Relaxed structures: Cmc21 WP2(010) on I4/m Ti4O5(101)

5 cells of WP2(010) on 3 of Ti4O5(101), with [201] along [10-1]; the film is strained by +1.8% and −4.1% in the plane and +0.8% along its normal. The learned potential PET-MAD placed the film on the substrate, for up to three pairs of terminations. DFT then relaxed up to 6 Å on each side of the interface, with the rest of the substrate held and the rest of the film rigid, and the same atoms of each slab alone.

The interface (60 O, 60 P, 48 Ti and 30 W atoms), relaxed in r2SCAN+rVV10:
198
Lattice="5.9414 5.03 0 -9.3582 5.03 0 0 0 44.8" pbc="T T F"
O -1.641 1.225 7.107
O -5.9 6.255 7.107
O -0.8 6.255 7.107
O -2.407 3.775 7.766
O 2.693 3.775 7.766
O -1.566 8.805 7.766
Ti -0.85 2.542 8.094
Ti -5.109 7.572 8.094
Ti -0.009 7.572 8.094
O 0.895 1.567 8.367
Ti -6.869 5.388 8.376
Ti -1.769 5.388 8.376
Ti 3.331 5.388 8.376
O -3.363 6.597 8.367
O 1.736 6.597 8.367
O -5.142 4.22 8.895
O -0.042 4.22 8.895
O -4.301 9.25 8.895
Ti -3.454 3.245 9.429
Ti 1.646 3.245 9.429
Ti -2.612 8.275 9.429
O -1.753 1.877 9.662
O -6.012 6.907 9.662
O -0.912 6.907 9.662
Ti -0.011 0.643 9.985
Ti -4.269 5.673 9.985
Ti 0.831 5.673 9.985
O -7.518 4.771 10.327
O -2.419 4.771 10.327
O 2.681 4.771 10.327
O 0.831 2.28 11.055
O -3.428 7.31 11.055
O 1.672 7.31 11.055
Ti -6.725 6.264 11.51
Ti -1.625 6.264 11.51
Ti 3.475 6.264 11.51
O -5.062 5.122 11.807
O 0.037 5.122 11.807
O 5.137 5.122 11.807
Ti -3.389 3.927 11.972
Ti 1.711 3.927 11.972
Ti -2.547 8.957 11.972
O -1.734 2.85 12.446
O 3.366 2.85 12.446
O -0.892 7.88 12.446
Ti -0.063 1.814 12.827
Ti -4.321 6.844 12.827
Ti 0.779 6.844 12.827
O -7.765 5.594 13.114
O -2.665 5.594 13.114
O 2.435 5.594 13.114
Ti -6.088 4.419 13.442
Ti -0.988 4.419 13.442
Ti 4.112 4.419 13.442
O -4.281 3.367 13.881
O 0.819 3.367 13.881
O -3.439 8.397 13.881
O -0.87 0.908 14.519
O -5.128 5.938 14.519
O -0.028 5.938 14.519
Ti -8.421 4.885 14.959
Ti -3.321 4.885 14.959
Ti 1.779 4.885 14.959
O -6.722 3.697 15.278
O -1.647 3.678 15.313
O 3.471 3.678 15.282
Ti 0.034 2.408 15.561
Ti -4.225 7.441 15.557
Ti 0.865 7.439 15.555
O -7.646 6.448 15.962
O -2.558 6.453 15.97
O 2.542 6.458 15.961
Ti -5.976 5.399 16.3
Ti -0.919 5.379 16.325
Ti 4.186 5.381 16.275
O -4.323 4.134 16.594
O 0.762 4.133 16.555
O -3.469 9.17 16.602
Ti 2.451 2.996 16.997
Ti -1.765 8.004 16.996
Ti -2.667 2.979 17.06
O -5.101 6.984 17.344
O 0.001 6.958 17.339
O -0.907 1.885 17.373
O -6.78 4.516 18.019
O 3.472 4.489 18.024
O -1.71 4.471 18.073
Ti 0.151 3.383 18.38
Ti -4.959 3.492 18.466
Ti -4.019 8.615 18.497
O -3.362 2.161 18.785
O 1.759 2.242 18.752
O -2.464 7.397 18.82
Ti -5.933 6.084 19.066
Ti -0.952 6.107 19.056
Ti -1.639 0.985 19.208
O 0.837 4.946 19.174
O -4.216 5.049 19.489
O 0.091 0.108 19.601
Ti 2.588 3.84 19.859
Ti -2.683 3.854 19.916
O -0.012 7.655 19.905
O -5.03 7.755 19.902
Ti -1.684 9.058 19.934
O -0.885 2.67 19.961
Ti 1.645 6.334 20.292
Ti 0.718 1.794 20.848
Ti -4.028 6.389 21.093
P -1.645 5.42 21.348
P -6.428 5.81 21.352
P 1.525 4.23 21.978
P -3.782 2.684 22.068
P -2.81 8.391 22.056
W 3.285 5.712 23.146
P -0.443 1.808 23.182
W 2.845 2.577 23.193
W -2.073 3.758 23.292
W -7.082 4.672 23.315
P -4.484 8.873 23.339
P -4.75 5.793 23.372
W -1.658 6.67 23.364
P 0.429 7.887 23.42
P 0.049 4.805 23.47
P -2.927 2.246 25.003
P 2.485 4.306 24.987
P -7.377 6.332 25.014
P -2.463 5.291 25.097
P -2.01 8.352 25.148
W -0.206 0.179 25.22
W 0.316 3.173 25.265
W -4.613 4.179 25.287
W 0.84 6.206 25.266
W -4.123 7.215 25.291
P -1.417 1.931 26.486
P 4.005 3.971 26.473
P -0.885 4.948 26.515
P -5.852 5.965 26.495
P -0.396 7.978 26.522
P 1.273 2.959 27.588
P -3.658 3.965 27.588
P -8.59 4.971 27.588
P 1.778 5.977 27.588
P -3.153 6.983 27.588
W -2.405 2.171 28.786
W 3.031 4.183 28.786
W -1.9 5.189 28.786
W -6.832 6.195 28.786
W -1.395 8.207 28.786
P -0.259 3.305 29.056
P -5.191 4.311 29.056
P 5.177 5.317 29.056
P 0.246 6.323 29.056
P -4.686 7.329 29.056
P 2.206 2.802 30.632
P -2.726 3.808 30.632
P -7.657 4.813 30.632
P 2.711 5.82 30.632
P -2.221 6.826 30.632
W 0.061 1.668 30.901
W -4.871 2.674 30.901
W 0.565 4.686 30.901
W -4.366 5.692 30.901
W -3.861 8.71 30.901
P -1.192 3.461 32.099
P -6.124 4.467 32.099
P 4.244 5.473 32.099
P -0.688 6.479 32.099
P -5.619 7.485 32.099
P 1.06 1.44 33.191
P -3.872 2.446 33.191
P 1.565 4.458 33.191
P -3.367 5.464 33.191
P -2.862 8.482 33.191
W 2.776 2.674 34.429
W -2.156 3.68 34.429
W -7.088 4.686 34.429
W 3.28 5.692 34.429
W -1.651 6.697 34.429
P -0.518 1.796 34.597
P -0.013 4.814 34.597
P -4.944 5.819 34.597
P 0.492 7.832 34.597
P -4.439 8.838 34.597
W -0.201 0.165 36.361
P -2.96 2.309 36.396
W 0.304 3.183 36.361
W -4.628 4.189 36.361
P 2.477 4.321 36.396
P -2.455 5.327 36.396
W 0.809 6.201 36.361
P -7.386 6.333 36.396
W -4.123 7.207 36.361
P -1.95 8.345 36.396
P -1.269 1.916 37.784
P 4.168 3.928 37.784
P -0.764 4.934 37.784
P -5.695 5.94 37.784
P -0.259 7.952 37.784

The strained slab of Cmc21 WP2(010) alone (60 P and 30 W atoms), relaxed in r2SCAN+rVV10:
90
Lattice="5.9414 5.03 0 -9.3582 5.03 0 0 0 30.24" pbc="T T F"
P 1.07 1.474 7.194
P -3.862 2.481 7.194
P 1.575 4.493 7.194
P -3.357 5.498 7.194
P -2.852 8.516 7.194
W 2.677 2.742 8.559
W -2.255 3.748 8.559
W -7.187 4.754 8.559
W 3.181 5.76 8.559
W -1.75 6.766 8.559
P -0.571 1.858 8.658
P -0.066 4.876 8.658
P -4.998 5.882 8.658
P 0.439 7.894 8.658
P -4.493 8.9 8.658
P -3.036 2.349 10.345
P 2.401 4.361 10.345
P -2.531 5.367 10.345
P -7.463 6.373 10.345
P -2.026 8.385 10.345
W -0.254 0.216 10.544
W 0.251 3.234 10.544
W -4.681 4.24 10.544
W 0.756 6.252 10.544
W -4.176 7.258 10.544
P -1.48 1.998 11.782
P 3.957 4.01 11.782
P -0.975 5.016 11.782
P -5.907 6.022 11.782
P -0.47 8.034 11.782
P 1.202 3.017 12.867
P -3.729 4.023 12.867
P -8.661 5.029 12.867
P 1.707 6.035 12.867
P -3.224 7.041 12.867
W -2.476 2.229 14.064
W 2.96 4.242 14.064
W -1.971 5.248 14.064
W -6.903 6.253 14.064
W -1.466 8.266 14.064
P -0.33 3.363 14.334
P -5.262 4.369 14.334
P 5.106 5.375 14.334
P 0.175 6.381 14.334
P -4.757 7.387 14.334
P 2.135 2.86 15.91
P -2.797 3.866 15.91
P -7.728 4.872 15.91
P 2.64 5.878 15.91
P -2.292 6.884 15.91
W -0.011 1.726 16.18
W -4.942 2.732 16.18
W 0.494 4.744 16.18
W -4.437 5.75 16.18
W -3.932 8.768 16.18
P -1.263 3.52 17.378
P -6.195 4.526 17.378
P 4.173 5.532 17.378
P -0.759 6.538 17.378
P -5.69 7.544 17.378
P 0.989 1.498 18.469
P -3.943 2.504 18.469
P 1.494 4.516 18.469
P -3.438 5.522 18.469
P -2.933 8.54 18.469
W 2.705 2.732 19.708
W -2.227 3.738 19.708
W -7.159 4.744 19.708
W 3.209 5.75 19.708
W -1.722 6.756 19.708
P -0.589 1.854 19.875
P -0.084 4.872 19.875
P -5.015 5.878 19.875
P 0.421 7.89 19.875
P -4.51 8.896 19.875
W -0.272 0.224 21.64
W 0.233 3.242 21.64
W -4.699 4.248 21.64
W 0.738 6.26 21.64
W -4.194 7.266 21.64
P -3.031 2.368 21.674
P 2.406 4.38 21.674
P -2.526 5.386 21.674
P -7.457 6.392 21.674
P -2.021 8.404 21.674
P -1.34 1.974 23.062
P 4.097 3.986 23.062
P -0.835 4.992 23.062
P -5.766 5.998 23.062
P -0.33 8.01 23.062

The interface (60 O, 60 P, 48 Ti and 30 W atoms), relaxed in r2SCAN+rVV10:
198
Lattice="5.9414 5.03 0 -9.3582 5.03 0 0 0 44.8" pbc="T T F"
O -2.378 3.739 7.214
O 2.722 3.739 7.214
O -1.537 8.769 7.214
O 0.93 1.473 7.693
Ti -0.77 2.564 7.691
O -3.328 6.503 7.693
O 1.772 6.503 7.693
Ti -5.029 7.594 7.691
Ti 0.071 7.594 7.691
Ti -6.884 5.308 8.097
Ti -1.784 5.308 8.097
Ti 3.316 5.308 8.097
O -5.14 4.253 8.43
O -0.04 4.253 8.43
O -4.299 9.283 8.43
Ti -3.501 3.123 8.748
Ti 1.598 3.124 8.748
Ti -2.66 8.153 8.748
O -1.825 1.967 9.243
O -6.084 6.997 9.243
O -0.984 6.997 9.243
Ti -0.099 0.832 9.393
Ti -4.357 5.862 9.393
Ti 0.743 5.862 9.393
O -7.707 4.739 9.859
O -2.607 4.739 9.859
O 2.493 4.739 9.859
O -4.242 2.322 10.547
O 0.858 2.322 10.547
O -3.4 7.352 10.547
Ti -6.731 6.256 11.007
Ti -1.631 6.256 11.007
Ti 3.469 6.256 11.007
O -5.04 5.123 11.281
O 0.059 5.124 11.281
O 5.159 5.124 11.281
Ti -3.374 3.88 11.61
Ti 1.726 3.88 11.61
Ti -2.533 8.91 11.61
O -1.733 2.826 11.977
O -5.992 7.856 11.977
O -0.892 7.856 11.977
Ti -0.063 1.814 12.33
Ti -4.321 6.844 12.33
Ti 0.779 6.844 12.33
O -7.765 5.594 12.617
O -2.665 5.594 12.617
O 2.435 5.594 12.617
Ti -6.088 4.419 12.944
Ti -0.988 4.419 12.944
Ti 4.112 4.419 12.944
O -4.281 3.367 13.384
O 0.819 3.367 13.384
O -3.439 8.397 13.384
O -0.87 0.908 14.022
O -5.128 5.938 14.022
O -0.028 5.938 14.022
Ti -8.421 4.885 14.461
Ti -3.321 4.885 14.461
Ti 1.779 4.885 14.461
O -6.744 3.711 14.789
O -1.644 3.711 14.789
O 3.456 3.711 14.789
Ti -0.007 2.424 15.074
Ti 0.877 7.431 15.084
Ti -4.251 7.457 15.068
O 1.682 1.451 15.466
O -2.572 6.478 15.492
O 2.565 6.458 15.482
Ti -6.04 5.408 15.785
Ti -0.924 5.413 15.77
Ti 4.211 5.385 15.823
O -4.344 4.178 16.061
O 0.755 4.158 16.103
O -3.483 9.185 16.114
Ti 2.447 3.011 16.545
Ti -1.782 8.075 16.494
Ti -2.698 3.027 16.581
O -5.098 6.966 16.826
O -0.882 1.942 16.866
O -0.049 6.93 16.864
O -6.781 4.512 17.477
O 3.379 4.493 17.549
O -1.683 4.565 17.531
Ti -4.956 3.469 17.87
Ti 0.14 3.512 17.972
Ti -4.086 8.643 18.001
O -3.384 2.196 18.34
O 1.708 2.236 18.306
O -2.373 7.532 18.354
Ti -5.954 6.059 18.486
Ti -1.607 0.961 18.619
Ti -0.889 6.07 18.71
O -4.325 4.986 19.003
O 0.819 5.016 19.087
O -9.293 5.039 19.189
Ti -2.659 3.919 19.29
O -0.926 2.673 19.365
Ti 2.515 3.882 19.391
O -5.079 7.643 19.388
O 0.015 7.676 19.418
Ti -1.73 8.827 19.829
O -6.872 5.484 20.052
Ti 1.622 6.531 20.096
Ti 0.85 1.717 20.181
O 3.326 5.551 20.169
O -1.996 5.665 20.181
Ti -3.869 6.374 20.415
P -3.156 3.165 21.71
P 2.772 3.084 21.755
P -3.195 8.281 21.812
P -0.158 3.151 21.905
P -0.48 8.259 21.897
W -4.886 6.78 22.996
W 1.177 6.808 22.985
W -1.701 1.75 23.105
P -3.402 4.84 23.125
P 2.72 4.826 23.138
W 1.32 1.75 23.167
P -6.415 4.914 23.217
P -0.242 4.886 23.18
W -1.892 6.771 23.156
P -3.557 9.904 23.224
P -3.259 2.362 24.832
P -0.243 2.372 24.906
P -6.479 7.42 24.868
P -3.452 7.375 24.862
P -0.366 7.413 24.876
W -7.922 4.291 25.081
W -4.839 4.303 25.051
W -1.786 4.289 25.06
W 1.264 4.31 25.065
W 4.32 4.294 25.07
P -0.109 0.769 26.322
P -6.405 5.813 26.297
P -3.339 5.792 26.309
P -0.289 5.809 26.304
P 2.77 5.819 26.291
P -4.795 3.324 27.392
P -1.735 3.324 27.392
P 1.325 3.324 27.392
P -4.973 8.354 27.392
P -1.913 8.354 27.392
W -3.233 1.792 28.59
W -0.173 1.792 28.59
W -6.471 6.822 28.59
W -3.411 6.822 28.59
W -0.351 6.822 28.59
P -7.944 4.893 28.86
P -4.884 4.893 28.86
P -1.824 4.893 28.86
P 1.236 4.893 28.86
P 4.296 4.893 28.86
P -1.734 2.378 30.436
P 1.326 2.378 30.436
P -4.972 7.408 30.436
P -1.912 7.408 30.436
P 1.148 7.408 30.436
W -6.381 4.307 30.706
W -3.321 4.307 30.706
W -0.262 4.307 30.706
W 2.798 4.307 30.706
W -3.5 9.337 30.706
P -7.944 5.839 31.904
P -4.884 5.839 31.904
P -1.824 5.839 31.904
P 1.236 5.839 31.904
P 4.296 5.839 31.904
P -3.262 3.284 32.995
P -0.202 3.284 32.995
P 2.858 3.284 32.995
P -3.44 8.314 32.995
P -0.38 8.314 32.995
W -1.701 1.795 34.234
W 1.358 1.795 34.234
W -4.94 6.825 34.234
W -1.88 6.825 34.234
W 1.18 6.825 34.234
P -6.412 4.899 34.401
P -3.352 4.899 34.401
P -0.292 4.899 34.401
P 2.768 4.899 34.401
P -3.531 9.929 34.401
P -3.277 2.362 36.2
P -0.218 2.362 36.2
W -7.916 4.317 36.165
W -4.856 4.317 36.165
W -1.797 4.317 36.165
W 1.263 4.317 36.165
W 4.323 4.317 36.165
P -6.516 7.392 36.2
P -3.456 7.392 36.2
P -0.396 7.392 36.2
P -0.108 0.629 37.588
P -6.407 5.659 37.588
P -3.347 5.659 37.588
P -0.287 5.659 37.588
P 2.773 5.659 37.588
